Relaxed structures from a DFT study of HCOOH adsorbed on Ru(0001), with a full layer of H in fcc hollows

They can include metastable forms and reference structures, such as a clean host or a free molecule. Learned potentials proposed many of the starting structures, and made any amorphous part.

A slab (CH18O2Ru64), relaxed in r2SCAN+rVV10 with the first 32 atoms held:
85
Lattice="10.788 0 0 -5.394 9.3427 0 0 0 24" pbc="T T F"
Ru 0 1.557 5
Ru 2.697 1.557 5
Ru 5.394 1.557 5
Ru 8.091 1.557 5
Ru -1.349 3.893 5
Ru 1.349 3.893 5
Ru 4.045 3.893 5
Ru 6.743 3.893 5
Ru -2.697 6.229 5
Ru 0 6.229 5
Ru 2.697 6.229 5
Ru 5.394 6.229 5
Ru -4.045 8.564 5
Ru -1.349 8.564 5
Ru 1.349 8.564 5
Ru 4.045 8.564 5
Ru 1.349 0.779 7.126
Ru 4.045 0.779 7.126
Ru 6.743 0.779 7.126
Ru 9.44 0.779 7.126
Ru 0 3.114 7.126
Ru 2.697 3.114 7.126
Ru 5.394 3.114 7.126
Ru 8.091 3.114 7.126
Ru -1.349 5.45 7.126
Ru 1.349 5.45 7.126
Ru 4.045 5.45 7.126
Ru 6.743 5.45 7.126
Ru -2.697 7.786 7.126
Ru 0 7.786 7.126
Ru 2.697 7.786 7.126
Ru 5.394 7.786 7.126
Ru 0.007 1.554 9.235
Ru 2.701 1.554 9.237
Ru 5.399 1.555 9.23
Ru 8.096 1.555 9.229
Ru -1.344 3.89 9.229
Ru 1.353 3.891 9.233
Ru 4.051 3.889 9.229
Ru 6.747 3.89 9.235
Ru -2.692 6.226 9.23
Ru 0.005 6.225 9.232
Ru 2.702 6.226 9.232
Ru 5.4 6.226 9.229
Ru -4.04 8.563 9.237
Ru -1.343 8.561 9.233
Ru 1.354 8.562 9.232
Ru 4.05 8.561 9.233
Ru 1.359 0.773 11.342
Ru 4.053 0.773 11.338
Ru 6.749 0.775 11.335
Ru 9.448 0.772 11.34
Ru 0.01 3.111 11.34
Ru 2.707 3.111 11.337
Ru 5.4 3.109 11.337
Ru 8.094 3.113 11.333
Ru -1.342 5.447 11.335
Ru 1.356 5.447 11.336
Ru 4.054 5.445 11.335
Ru 6.75 5.448 11.337
Ru -2.688 7.782 11.337
Ru 0.008 7.781 11.337
Ru 2.704 7.78 11.337
Ru 5.402 7.779 11.337
H -1.337 2.329 12.367
H 4.047 2.327 12.376
H 6.751 2.332 12.373
H 1.36 2.373 12.367
H -2.689 4.666 12.373
H 0.009 4.66 12.374
H 2.71 4.668 12.372
H 5.404 4.666 12.371
H -4.037 7.011 12.376
H -1.337 6.999 12.373
H 1.359 7.001 12.374
H 4.055 6.997 12.372
H -2.652 9.317 12.362
H 0.013 9.337 12.373
H 2.711 9.341 12.374
H 5.367 9.314 12.367
H -0.365 1.79 14.074
O 1.592 0.62 14.602
O -0.288 1.787 15.048
C 0.822 1.125 15.376
H 0.936 1.105 16.468

A slab (CH18O2Ru64), relaxed in r2SCAN+rVV10 with the first 32 atoms held:
85
Lattice="10.788 0 0 -5.394 9.3427 0 0 0 24" pbc="T T F"
Ru 0 1.557 5
Ru 2.697 1.557 5
Ru 5.394 1.557 5
Ru 8.091 1.557 5
Ru -1.349 3.893 5
Ru 1.349 3.893 5
Ru 4.045 3.893 5
Ru 6.743 3.893 5
Ru -2.697 6.229 5
Ru 0 6.229 5
Ru 2.697 6.229 5
Ru 5.394 6.229 5
Ru -4.045 8.564 5
Ru -1.349 8.564 5
Ru 1.349 8.564 5
Ru 4.045 8.564 5
Ru 1.349 0.779 7.126
Ru 4.045 0.779 7.126
Ru 6.743 0.779 7.126
Ru 9.44 0.779 7.126
Ru 0 3.114 7.126
Ru 2.697 3.114 7.126
Ru 5.394 3.114 7.126
Ru 8.091 3.114 7.126
Ru -1.349 5.45 7.126
Ru 1.349 5.45 7.126
Ru 4.045 5.45 7.126
Ru 6.743 5.45 7.126
Ru -2.697 7.786 7.126
Ru 0 7.786 7.126
Ru 2.697 7.786 7.126
Ru 5.394 7.786 7.126
Ru 0.005 1.554 9.232
Ru 2.702 1.554 9.233
Ru 5.4 1.554 9.229
Ru 8.096 1.554 9.23
Ru -1.343 3.89 9.233
Ru 1.354 3.891 9.232
Ru 4.05 3.89 9.232
Ru 6.748 3.892 9.237
Ru -2.693 6.225 9.237
Ru 0.005 6.226 9.23
Ru 2.702 6.227 9.229
Ru 5.4 6.225 9.234
Ru -4.041 8.562 9.233
Ru -1.343 8.561 9.229
Ru 1.353 8.562 9.235
Ru 4.05 8.561 9.229
Ru 1.357 0.776 11.337
Ru 4.054 0.774 11.335
Ru 6.75 0.777 11.337
Ru 9.446 0.775 11.335
Ru 0.008 3.11 11.337
Ru 2.704 3.109 11.337
Ru 5.402 3.108 11.337
Ru 8.1 3.111 11.338
Ru -1.341 5.445 11.337
Ru 1.355 5.446 11.335
Ru 4.054 5.444 11.341
Ru 6.753 5.444 11.341
Ru -2.688 7.782 11.338
Ru 0.006 7.78 11.337
Ru 2.7 7.784 11.333
Ru 5.405 7.783 11.34
H -1.337 2.328 12.373
H 1.359 2.33 12.374
H 4.056 2.326 12.372
H 6.751 2.339 12.376
H -2.653 4.646 12.363
H 5.366 4.643 12.366
H 0.013 4.666 12.373
H 2.713 4.67 12.374
H -4.034 7.044 12.368
H -1.347 6.998 12.376
H 1.357 7.003 12.372
H 4.057 6.998 12.367
H -5.385 9.333 12.374
H -2.684 9.339 12.372
H 0.01 9.337 12.371
H 2.705 9.337 12.373
H 4.94 6.321 14.072
O 6.989 5.322 14.603
O 4.999 6.29 15.046
C 6.16 5.723 15.376
H 6.255 5.674 16.47

A slab (CH18O2Ru64), relaxed in r2SCAN+rVV10 with the first 32 atoms held:
85
Lattice="10.788 0 0 -5.394 9.3427 0 0 0 24" pbc="T T F"
Ru 0 1.557 5
Ru 2.697 1.557 5
Ru 5.394 1.557 5
Ru 8.091 1.557 5
Ru -1.349 3.893 5
Ru 1.349 3.893 5
Ru 4.045 3.893 5
Ru 6.743 3.893 5
Ru -2.697 6.229 5
Ru 0 6.229 5
Ru 2.697 6.229 5
Ru 5.394 6.229 5
Ru -4.045 8.564 5
Ru -1.349 8.564 5
Ru 1.349 8.564 5
Ru 4.045 8.564 5
Ru 1.349 0.779 7.126
Ru 4.045 0.779 7.126
Ru 6.743 0.779 7.126
Ru 9.44 0.779 7.126
Ru 0 3.114 7.126
Ru 2.697 3.114 7.126
Ru 5.394 3.114 7.126
Ru 8.091 3.114 7.126
Ru -1.349 5.45 7.126
Ru 1.349 5.45 7.126
Ru 4.045 5.45 7.126
Ru 6.743 5.45 7.126
Ru -2.697 7.786 7.126
Ru 0 7.786 7.126
Ru 2.697 7.786 7.126
Ru 5.394 7.786 7.126
Ru 0.007 1.554 9.237
Ru 2.7 1.554 9.237
Ru 5.399 1.555 9.23
Ru 8.096 1.555 9.23
Ru -1.344 3.89 9.23
Ru 1.354 3.891 9.234
Ru 4.051 3.89 9.23
Ru 6.747 3.89 9.235
Ru -2.693 6.226 9.229
Ru 0.005 6.225 9.232
Ru 2.702 6.226 9.232
Ru 5.4 6.226 9.228
Ru -4.04 8.563 9.235
Ru -1.343 8.561 9.232
Ru 1.354 8.561 9.232
Ru 4.051 8.561 9.233
Ru 1.356 0.777 11.341
Ru 4.055 0.776 11.336
Ru 6.75 0.776 11.335
Ru 9.447 0.776 11.338
Ru 0.008 3.11 11.338
Ru 2.704 3.111 11.338
Ru 5.4 3.109 11.337
Ru 8.101 3.109 11.337
Ru -1.341 5.445 11.335
Ru 1.356 5.446 11.337
Ru 4.053 5.445 11.335
Ru 6.75 5.44 11.334
Ru -2.687 7.783 11.34
Ru 0.009 7.781 11.336
Ru 2.703 7.78 11.337
Ru 5.399 7.783 11.34
H -1.332 2.325 12.378
H 4.048 2.325 12.377
H 6.753 2.33 12.371
H 1.359 2.372 12.362
H -2.687 4.663 12.373
H 0.009 4.668 12.372
H 2.709 4.668 12.373
H 5.405 4.664 12.373
H -4.034 7.006 12.366
H -1.344 7.004 12.374
H 1.358 7.002 12.374
H 4.06 7.003 12.374
H -2.649 9.315 12.367
H 0.014 9.338 12.372
H 2.704 9.339 12.371
H 5.366 9.315 12.368
H -3.911 8.104 14.077
O 1.352 1.04 14.599
O -3.863 8.178 15.05
C 1.46 0.127 15.375
H 1.515 0.242 16.466

A slab (CH18O2Ru64), relaxed in r2SCAN+rVV10 with the first 32 atoms held:
85
Lattice="10.788 0 0 -5.394 9.3427 0 0 0 24" pbc="T T F"
Ru 0 1.557 5
Ru 2.697 1.557 5
Ru 5.394 1.557 5
Ru 8.091 1.557 5
Ru -1.349 3.893 5
Ru 1.349 3.893 5
Ru 4.045 3.893 5
Ru 6.743 3.893 5
Ru -2.697 6.229 5
Ru 0 6.229 5
Ru 2.697 6.229 5
Ru 5.394 6.229 5
Ru -4.045 8.564 5
Ru -1.349 8.564 5
Ru 1.349 8.564 5
Ru 4.045 8.564 5
Ru 1.349 0.779 7.126
Ru 4.045 0.779 7.126
Ru 6.743 0.779 7.126
Ru 9.44 0.779 7.126
Ru 0 3.114 7.126
Ru 2.697 3.114 7.126
Ru 5.394 3.114 7.126
Ru 8.091 3.114 7.126
Ru -1.349 5.45 7.126
Ru 1.349 5.45 7.126
Ru 4.045 5.45 7.126
Ru 6.743 5.45 7.126
Ru -2.697 7.786 7.126
Ru 0 7.786 7.126
Ru 2.697 7.786 7.126
Ru 5.394 7.786 7.126
Ru 0.005 1.555 9.236
Ru 2.702 1.555 9.231
Ru 5.399 1.555 9.234
Ru 8.097 1.554 9.232
Ru -1.342 3.889 9.228
Ru 1.353 3.89 9.23
Ru 4.05 3.889 9.232
Ru 6.748 3.89 9.232
Ru -2.692 6.225 9.231
Ru 0.006 6.227 9.233
Ru 2.702 6.225 9.234
Ru 5.399 6.226 9.233
Ru -4.04 8.562 9.23
Ru -1.342 8.561 9.234
Ru 1.352 8.561 9.237
Ru 4.05 8.563 9.229
Ru 1.357 0.774 11.338
Ru 4.054 0.774 11.338
Ru 6.75 0.774 11.339
Ru 9.445 0.773 11.338
Ru 0.008 3.11 11.336
Ru 2.704 3.11 11.336
Ru 5.402 3.111 11.337
Ru 8.099 3.108 11.335
Ru -1.341 5.444 11.34
Ru 1.358 5.447 11.337
Ru 4.054 5.446 11.337
Ru 6.748 5.445 11.337
Ru -2.694 7.785 11.334
Ru 0.013 7.785 11.337
Ru 2.703 7.782 11.338
Ru 5.401 7.783 11.336
H -1.364 6.979 12.346
H 5.405 0.025 12.368
H -1.338 2.327 12.372
H 1.357 2.33 12.373
H 4.055 2.331 12.372
H 6.755 2.333 12.372
H -2.674 4.67 12.376
H -0.001 4.679 12.378
H 2.707 4.666 12.373
H 5.405 4.667 12.375
H -4.038 7.004 12.372
H 1.388 6.987 12.368
H 4.058 7.002 12.371
H -5.385 9.338 12.373
H -2.681 9.331 12.379
H 2.702 9.334 12.376
H -1.571 6.196 14.253
O 0.009 7.872 14.661
O -1.784 6.578 15.125
C -0.903 7.551 15.376
H -1.134 8.021 16.341

A slab (CH18O2Ru64), relaxed in rev-vdW-DF2 with the first 32 atoms held:
85
Lattice="10.8452 0 0 -5.4226 9.3922 0 0 0 24.1272" pbc="T T F"
Ru 0 1.565 5.027
Ru 2.711 1.565 5.027
Ru 5.423 1.565 5.027
Ru 8.134 1.565 5.027
Ru -1.356 3.914 5.027
Ru 1.356 3.914 5.027
Ru 4.066 3.914 5.027
Ru 6.779 3.914 5.027
Ru -2.711 6.262 5.027
Ru 0 6.262 5.027
Ru 2.711 6.262 5.027
Ru 5.423 6.262 5.027
Ru -4.066 8.609 5.027
Ru -1.356 8.609 5.027
Ru 1.356 8.609 5.027
Ru 4.066 8.609 5.027
Ru 1.356 0.783 7.164
Ru 4.066 0.783 7.164
Ru 6.779 0.783 7.164
Ru 9.49 0.783 7.164
Ru 0 3.131 7.164
Ru 2.711 3.131 7.164
Ru 5.423 3.131 7.164
Ru 8.134 3.131 7.164
Ru -1.356 5.479 7.164
Ru 1.356 5.479 7.164
Ru 4.066 5.479 7.164
Ru 6.779 5.479 7.164
Ru -2.711 7.827 7.164
Ru 0 7.827 7.164
Ru 2.711 7.827 7.164
Ru 5.423 7.827 7.164
Ru 0.006 1.562 9.281
Ru 2.716 1.562 9.284
Ru 5.428 1.563 9.28
Ru 8.139 1.563 9.278
Ru -1.351 3.911 9.278
Ru 1.36 3.911 9.282
Ru 4.073 3.91 9.278
Ru 6.783 3.911 9.283
Ru -2.707 6.259 9.28
Ru 0.005 6.259 9.281
Ru 2.716 6.259 9.281
Ru 5.429 6.259 9.279
Ru -4.062 8.608 9.283
Ru -1.351 8.607 9.282
Ru 1.361 8.608 9.28
Ru 4.072 8.607 9.28
Ru 1.366 0.779 11.397
Ru 4.073 0.778 11.397
Ru 6.783 0.779 11.395
Ru 9.497 0.779 11.4
Ru 0.01 3.129 11.395
Ru 2.719 3.127 11.395
Ru 5.428 3.127 11.396
Ru 8.137 3.13 11.393
Ru -1.349 5.475 11.395
Ru 1.363 5.476 11.396
Ru 4.074 5.475 11.394
Ru 6.785 5.477 11.396
Ru -2.704 7.825 11.397
Ru 0.007 7.824 11.396
Ru 2.717 7.822 11.395
Ru 5.43 7.821 11.395
H 8.151 0 12.442
H -1.346 2.334 12.436
H 4.07 2.341 12.443
H 6.785 2.345 12.44
H 1.369 2.374 12.433
H -2.703 4.691 12.441
H 0.009 4.689 12.441
H 2.722 4.693 12.44
H 5.431 4.691 12.439
H -4.059 7.046 12.443
H -1.346 7.038 12.44
H 1.366 7.04 12.441
H 4.076 7.036 12.439
H -2.682 9.376 12.438
H 0.011 9.388 12.441
H 5.402 9.373 12.434
H -0.64 1.429 14.213
O 1.585 0.896 14.8
O -0.57 1.507 15.194
C 0.691 1.211 15.552
H 0.797 1.299 16.65

A slab (CH18O2Ru64), relaxed in vdW-DF2 with the first 32 atoms held:
85
Lattice="11.1785 0 0 -5.5893 9.6809 0 0 0 24.8688" pbc="T T F"
Ru 0 1.613 5.181
Ru 2.795 1.613 5.181
Ru 5.589 1.613 5.181
Ru 8.384 1.613 5.181
Ru -1.398 4.034 5.181
Ru 1.398 4.034 5.181
Ru 4.191 4.034 5.181
Ru 6.987 4.034 5.181
Ru -2.795 6.455 5.181
Ru 0 6.455 5.181
Ru 2.795 6.455 5.181
Ru 5.589 6.455 5.181
Ru -4.191 8.874 5.181
Ru -1.398 8.874 5.181
Ru 1.398 8.874 5.181
Ru 4.191 8.874 5.181
Ru 1.398 0.807 7.384
Ru 4.191 0.807 7.384
Ru 6.987 0.807 7.384
Ru 9.782 0.807 7.384
Ru 0 3.227 7.384
Ru 2.795 3.227 7.384
Ru 5.589 3.227 7.384
Ru 8.384 3.227 7.384
Ru -1.398 5.647 7.384
Ru 1.398 5.647 7.384
Ru 4.191 5.647 7.384
Ru 6.987 5.647 7.384
Ru -2.795 8.068 7.384
Ru 0 8.068 7.384
Ru 2.795 8.068 7.384
Ru 5.589 8.068 7.384
Ru 0.006 1.61 9.566
Ru 2.8 1.61 9.569
Ru 5.594 1.611 9.565
Ru 8.389 1.611 9.563
Ru -1.392 4.03 9.563
Ru 1.403 4.031 9.566
Ru 4.198 4.03 9.563
Ru 6.992 4.03 9.569
Ru -2.789 6.451 9.565
Ru 0.005 6.451 9.566
Ru 2.8 6.451 9.566
Ru 5.596 6.45 9.563
Ru -4.186 8.872 9.569
Ru -1.392 8.871 9.567
Ru 1.403 8.872 9.566
Ru 4.197 8.871 9.566
Ru 1.407 0.801 11.744
Ru 4.197 0.803 11.748
Ru 6.992 0.804 11.745
Ru 9.787 0.802 11.748
Ru 0.008 3.225 11.748
Ru 2.803 3.224 11.747
Ru 5.593 3.223 11.747
Ru 8.389 3.224 11.744
Ru -1.392 5.644 11.745
Ru 1.404 5.645 11.746
Ru 4.199 5.643 11.745
Ru 6.992 5.646 11.747
Ru -2.789 8.065 11.748
Ru 0.007 8.064 11.746
Ru 2.8 8.063 11.746
Ru 5.597 8.062 11.746
H 8.394 -0.001 12.769
H -1.378 2.409 12.777
H 1.404 2.447 12.759
H 4.193 2.415 12.772
H 6.992 2.419 12.768
H -2.79 4.837 12.768
H 0.006 4.833 12.769
H 2.803 4.839 12.767
H 5.595 4.837 12.768
H -4.187 7.263 12.772
H -1.39 7.256 12.768
H 1.404 7.257 12.77
H 4.198 7.255 12.767
H -2.771 9.668 12.765
H 0.008 9.677 12.768
H 5.569 9.662 12.759
H -0.616 1.941 14.732
O 1.406 0.784 15.254
O -0.547 1.894 15.71
C 0.601 1.236 16.037
H 0.685 1.179 17.129
